Relaxed structures from a DFT study of anatase TiO2; (100) film at +0.5% biaxial strain

They can include metastable forms, forms that only their symmetry keeps from distorting, and reference structures, such as a clean host or a free molecule. Many lattices were held, and may come from another functional. Learned potentials proposed many of the starting structures, and made any amorphous part.

A crystal, started in the anatase structure (TiO2), relaxed in PBEsol while clamped as a (100) film:
{"group": "Imma", "cell": {"a": 3.754, "b": 3.789, "c": 9.6}, "sites": [["O", "4e", 0, 0.25, 0.168], ["O", "4e", 0, 0.25, 0.5819], ["Ti", "4e", 0, 0.25, 0.376]]}

A crystal, started in the anatase structure (TiO2), relaxed in r2SCAN+rVV10 while clamped as a (100) film:
{"group": "Imma", "cell": {"a": 3.759, "b": 3.794, "c": 9.576}, "sites": [["O", "4e", 0, 0.25, 0.1675], ["O", "4e", 0, 0.25, 0.5824], ["Ti", "4e", 0, 0.25, 0.3759]]}

A crystal, started in the anatase structure (TiO2), relaxed in LDA while clamped as a (100) film:
{"group": "Imma", "cell": {"a": 3.727, "b": 3.761, "c": 9.509}, "sites": [["O", "4e", 0, 0.25, 0.1677], ["O", "4e", 0, 0.25, 0.5824], ["Ti", "4e", 0, 0.25, 0.376]]}
